Relaxed structures from a DFT study of SiClI2 adsorbed on Ru/Si-terminated CsCl-type RuSi(110)

They can include metastable forms and reference structures, such as a clean host or a free molecule. Learned potentials proposed many of the starting structures, and made any amorphous part.

A slab (ClI2Ru32Si33), relaxed in rev-vdW-DF2 with the first 32 atoms held:
68
Lattice="10.1525 0 0 -3.3842 9.5719 0 0 0 22.5" pbc="T T F"
Ru 0.846 1.196 6
Si 3.384 1.196 6
Ru 5.922 1.196 6
Si 8.46 1.196 6
Si 0 3.59 6
Ru 2.538 3.59 6
Si 5.076 3.59 6
Ru 7.614 3.59 6
Ru -0.846 5.982 6
Si 1.692 5.982 6
Ru 4.23 5.982 6
Si 6.768 5.982 6
Si -1.692 8.375 6
Ru 0.846 8.375 6
Si 3.384 8.375 6
Ru 5.922 8.375 6
Si 0 0 8.072
Ru 2.538 0 8.072
Si 5.076 0 8.072
Ru 7.614 0 8.072
Ru -0.846 2.393 8.072
Si 1.692 2.393 8.072
Ru 4.23 2.393 8.072
Si 6.768 2.393 8.072
Si -1.692 4.786 8.072
Ru 0.846 4.786 8.072
Si 3.384 4.786 8.072
Ru 5.922 4.786 8.072
Ru -2.538 7.179 8.072
Si 0 7.179 8.072
Ru 2.538 7.179 8.072
Si 5.076 7.179 8.072
Ru 0.895 1.167 10.126
Ru 5.919 1.199 10.081
Ru 2.508 3.607 10.128
Ru 7.615 3.591 10.08
Ru -0.82 5.952 10.11
Ru 4.181 6.017 10.125
Ru 0.844 8.374 10.126
Ru 5.927 8.378 10.091
Si 3.391 1.208 10.205
Si 8.463 1.197 10.167
Si -0.005 3.571 10.199
Si 5.077 3.595 10.176
Si 1.683 5.96 10.204
Si 6.755 5.979 10.169
Si -1.706 8.372 10.2
Si 3.408 8.4 10.171
Ru 7.629 0.015 12.121
Ru 4.26 2.419 12.128
Ru 9.287 2.364 12.112
Ru 5.919 4.797 12.119
Ru 7.591 7.136 12.117
Si -0.054 7.158 12.113
Si 5.115 0.053 12.155
Si 1.693 2.376 12.237
Ru 0.843 4.768 12.24
Ru 2.501 7.201 12.238
Ru -0.835 9.56 12.234
Si 6.783 2.431 12.332
Si 8.421 4.742 12.266
Si 3.422 4.815 12.275
Si 5.049 7.171 12.305
Si 6.766 9.551 12.279
Si 1.878 7.37 14.466
I -0.257 9.027 14.918
I 0.805 5.042 15.051
Cl 3.005 7.835 16.15

A slab (ClI2Ru32Si33), relaxed in rev-vdW-DF2 with the first 32 atoms held:
68
Lattice="10.1525 0 0 -3.3842 9.5719 0 0 0 22.5" pbc="T T F"
Ru 0.846 1.196 6
Si 3.384 1.196 6
Ru 5.922 1.196 6
Si 8.46 1.196 6
Si 0 3.59 6
Ru 2.538 3.59 6
Si 5.076 3.59 6
Ru 7.614 3.59 6
Ru -0.846 5.982 6
Si 1.692 5.982 6
Ru 4.23 5.982 6
Si 6.768 5.982 6
Si -1.692 8.375 6
Ru 0.846 8.375 6
Si 3.384 8.375 6
Ru 5.922 8.375 6
Si 0 0 8.072
Ru 2.538 0 8.072
Si 5.076 0 8.072
Ru 7.614 0 8.072
Ru -0.846 2.393 8.072
Si 1.692 2.393 8.072
Ru 4.23 2.393 8.072
Si 6.768 2.393 8.072
Si -1.692 4.786 8.072
Ru 0.846 4.786 8.072
Si 3.384 4.786 8.072
Ru 5.922 4.786 8.072
Ru -2.538 7.179 8.072
Si 0 7.179 8.072
Ru 2.538 7.179 8.072
Si 5.076 7.179 8.072
Ru 0.82 1.211 10.124
Ru 5.925 1.199 10.081
Ru 2.493 3.623 10.119
Ru 7.635 3.565 10.102
Ru -0.846 5.986 10.12
Ru 4.236 5.984 10.093
Ru 5.971 8.348 10.127
Ru 0.843 8.379 10.085
Si 3.384 1.2 10.177
Si 8.459 1.184 10.206
Si -0.011 3.562 10.195
Si 5.063 3.585 10.171
Si 1.717 6.008 10.17
Si 6.754 5.98 10.197
Si -1.686 8.387 10.208
Si 3.388 8.377 10.17
Ru 2.563 0.023 12.132
Ru 4.224 2.4 12.117
Ru 5.905 4.74 12.119
Si 8.412 4.777 12.095
Ru 2.552 7.192 12.123
Ru 4.212 9.545 12.117
Ru 9.306 2.382 12.218
Ru 0.801 4.791 12.224
Ru -2.532 7.162 12.231
Si 0.038 7.222 12.167
Si 5.091 0.035 12.327
Si 6.726 2.339 12.275
Si 1.73 2.42 12.271
Si 3.357 4.778 12.299
Si 5.075 7.16 12.276
Si 6.765 9.557 12.255
Si 0.119 4.798 14.443
Cl -0.851 2.884 14.879
I -1.986 6.538 14.908
I 1.469 5.226 16.475

A slab (ClI2Ru32Si33), relaxed in rev-vdW-DF2 with the first 32 atoms held:
68
Lattice="10.1525 0 0 -3.3842 9.5719 0 0 0 22.5" pbc="T T F"
Ru 0.846 1.196 6
Si 3.384 1.196 6
Ru 5.922 1.196 6
Si 8.46 1.196 6
Si 0 3.59 6
Ru 2.538 3.59 6
Si 5.076 3.59 6
Ru 7.614 3.59 6
Ru -0.846 5.982 6
Si 1.692 5.982 6
Ru 4.23 5.982 6
Si 6.768 5.982 6
Si -1.692 8.375 6
Ru 0.846 8.375 6
Si 3.384 8.375 6
Ru 5.922 8.375 6
Si 0 0 8.072
Ru 2.538 0 8.072
Si 5.076 0 8.072
Ru 7.614 0 8.072
Ru -0.846 2.393 8.072
Si 1.692 2.393 8.072
Ru 4.23 2.393 8.072
Si 6.768 2.393 8.072
Si -1.692 4.786 8.072
Ru 0.846 4.786 8.072
Si 3.384 4.786 8.072
Ru 5.922 4.786 8.072
Ru -2.538 7.179 8.072
Si 0 7.179 8.072
Ru 2.538 7.179 8.072
Si 5.076 7.179 8.072
Ru 0.895 1.162 10.124
Ru 5.926 1.195 10.08
Ru 2.539 3.595 10.091
Ru 7.615 3.591 10.08
Ru -0.884 5.997 10.11
Ru 4.186 6.02 10.127
Ru 0.845 8.373 10.126
Ru 5.949 8.353 10.128
Si 3.4 1.227 10.171
Si 8.465 1.199 10.176
Si 0.001 3.576 10.169
Si 5.075 3.593 10.166
Si 1.693 5.969 10.2
Si 6.752 5.972 10.199
Si -1.711 8.36 10.204
Si 3.392 8.385 10.205
Ru 7.629 0.037 12.127
Ru -0.836 2.394 12.118
Ru 4.24 2.412 12.12
Ru 0.814 4.75 12.116
Ru 5.901 4.759 12.112
Si -0.002 7.122 12.114
Si 5.112 0.055 12.154
Ru 2.523 7.186 12.235
Si 5.06 7.175 12.236
Ru 7.6 7.169 12.24
Ru -0.814 9.545 12.237
Si 0.014 0.045 12.274
Si 1.694 2.365 12.303
Si 6.799 2.421 12.332
Si 8.431 4.734 12.265
Si 3.364 4.777 12.279
Si -0.453 9.021 14.466
I 1.829 7.561 14.921
I -2.286 7.228 15.051
Cl 2.984 0.671 16.146
